Relaxed structures from a DFT study of a free-standing (100) film of 6 cation layers cut from antipolar orthorhombic (Pbca) HfO2; indexed on a 10.0 × 5.2 × 5.0 Å cell, with 2 NH3 taken up on each face per 26 Å² cell

They can include metastable forms, forms that only their symmetry keeps from distorting, and reference structures, such as a clean host or a free molecule. Many lattices were held, and may come from another functional. Learned potentials proposed many of the starting structures, and made any amorphous part.

A film (12 H, 12 Hf, 4 N and 24 O atoms), relaxed in r2SCAN+rVV10:
52
Lattice="5.0416 0 0 0 5.2154 0 0 0 31.7" pbc="T T F"
H 4.067 2.74 7.011
H 1.941 5.211 7.035
H 4.699 1.265 7.434
H 2.099 1.532 7.635
N 4.587 2.232 7.717
H 0.481 2.658 7.818
N 2.104 0.546 7.87
H 3.618 5.116 8.353
O 1.926 3.287 8.825
O 4.387 4.604 8.776
Hf 1.245 4.996 9.689
Hf 3.67 2.832 9.767
O 2.503 1.23 10.629
O 5.019 1.383 10.592
O 5.011 3.868 11.096
O 2.504 3.974 11.159
Hf 3.799 0.201 12.023
Hf 1.247 2.423 12.003
O 0.634 0.66 12.947
O 3.153 1.97 12.948
O 0.634 3.266 13.757
O 3.165 4.584 13.778
Hf 3.787 2.802 14.701
Hf 1.27 5.037 14.701
O 5.012 1.251 15.613
O 2.488 1.373 15.618
O 2.51 3.858 16.087
O 5.035 3.981 16.082
Hf 3.735 0.193 16.999
Hf 1.211 2.429 16.999
O 1.846 0.657 17.942
O 4.356 1.976 17.921
O 1.846 3.267 18.753
O 4.368 4.577 18.752
Hf 3.723 2.808 19.677
Hf 1.232 5.029 19.697
O 5.018 1.365 20.541
O 2.511 1.258 20.603
O 5.019 3.837 21.07
O 2.503 3.989 21.108
Hf 3.851 0.223 21.933
Hf 1.235 2.387 22.011
O 0.554 0.677 22.875
O 3.133 1.994 22.924
H 3.903 2.507 23.346
N 0.373 3.152 23.828
H 1.996 0.048 23.879
N 2.931 4.838 23.982
H 0.378 4.138 24.064
H 2.819 3.871 24.264
H 3.449 0.131 24.689
H 0.536 2.601 24.664

A film (12 H, 12 Hf, 4 N and 24 O atoms), relaxed in r2SCAN+rVV10:
52
Lattice="5.0416 0 0 0 5.2154 0 0 0 31.6" pbc="T T F"
H 4.067 2.733 7.002
H 1.936 5.199 7.025
H 4.694 1.256 7.426
H 2.094 1.521 7.623
N 4.583 2.223 7.709
H 0.477 2.647 7.814
N 2.099 0.536 7.86
H 3.61 5.108 8.343
O 1.918 3.278 8.814
O 4.379 4.595 8.765
Hf 1.236 4.988 9.678
Hf 3.661 2.823 9.756
O 2.495 1.222 10.618
O 5.011 1.375 10.58
O 5.001 3.86 11.085
O 2.495 3.966 11.148
Hf 3.79 0.194 12.012
Hf 1.238 2.415 11.991
O 0.624 0.652 12.934
O 3.144 1.963 12.937
O 0.624 3.258 13.746
O 3.155 4.577 13.767
Hf 3.775 2.795 14.69
Hf 1.259 5.03 14.689
O 5.001 1.244 15.599
O 2.476 1.366 15.606
O 2.498 3.852 16.076
O 5.023 3.975 16.069
Hf 3.724 0.19 16.987
Hf 1.198 2.422 16.987
O 1.837 0.65 17.932
O 4.339 1.973 17.905
O 1.827 3.256 18.743
O 4.365 4.566 18.737
Hf 3.715 2.817 19.667
Hf 1.215 5.026 19.682
O 5.011 1.361 20.497
O 2.501 1.268 20.586
O 4.995 3.838 21.101
O 2.488 4.007 21.072
Hf 1.241 2.346 21.902
Hf 3.835 0.232 21.989
O 0.592 0.714 22.856
O 3.123 2.033 22.875
H 3.332 2.876 23.381
H 0.734 4.316 23.838
N 3.358 4.537 23.903
N 0.832 3.299 23.951
H 2.468 4.974 24.134
H 5.026 2.924 24.361
H 1.622 3.105 24.557
H 3.995 4.913 24.598

A film (12 H, 12 Hf, 4 N and 24 O atoms), relaxed in r2SCAN+rVV10:
52
Lattice="5.0416 0 0 0 5.2154 0 0 0 31.5" pbc="T T F"
H 0.872 0.491 7.031
H 3.543 2.299 6.989
H 2.508 0.307 7.228
H 0.027 2.359 7.46
N 1.661 0.684 7.636
H 1.762 1.701 7.748
N 4.177 1.923 7.688
H 4.201 0.264 8.208
O 1.899 3.316 8.732
O 4.409 4.636 8.713
Hf 3.696 2.835 9.6
Hf 1.249 4.948 9.687
O 2.536 1.226 10.488
O 0.002 1.394 10.516
O 5.031 3.87 11.002
O 2.521 3.964 11.091
Hf 3.816 0.205 11.922
Hf 1.274 2.413 11.907
O 0.662 0.643 12.845
O 3.166 1.953 12.852
O 0.652 3.253 13.657
O 3.192 4.576 13.684
Hf 3.806 2.794 14.602
Hf 1.292 5.025 14.601
O 5.033 1.239 15.51
O 2.508 1.362 15.519
O 2.529 3.847 15.99
O 0.013 3.97 15.981
Hf 3.756 0.186 16.898
Hf 1.229 2.417 16.899
O 1.869 0.645 17.843
O 4.37 1.968 17.816
O 4.396 4.561 18.648
O 1.859 3.251 18.655
Hf 3.746 2.812 19.578
Hf 1.247 5.02 19.593
O 0 1.356 20.409
O 2.531 1.262 20.498
O 5.026 3.833 21.012
O 2.519 4.001 20.984
Hf 1.271 2.34 21.813
Hf 3.866 0.227 21.9
O 0.622 0.708 22.768
O 3.153 2.028 22.787
H 3.361 2.872 23.292
H 0.759 4.308 23.753
N 3.385 4.53 23.812
N 0.86 3.29 23.864
H 2.494 4.967 24.04
H 0.013 2.913 24.272
H 1.649 3.097 24.469
H 4.02 4.906 24.511
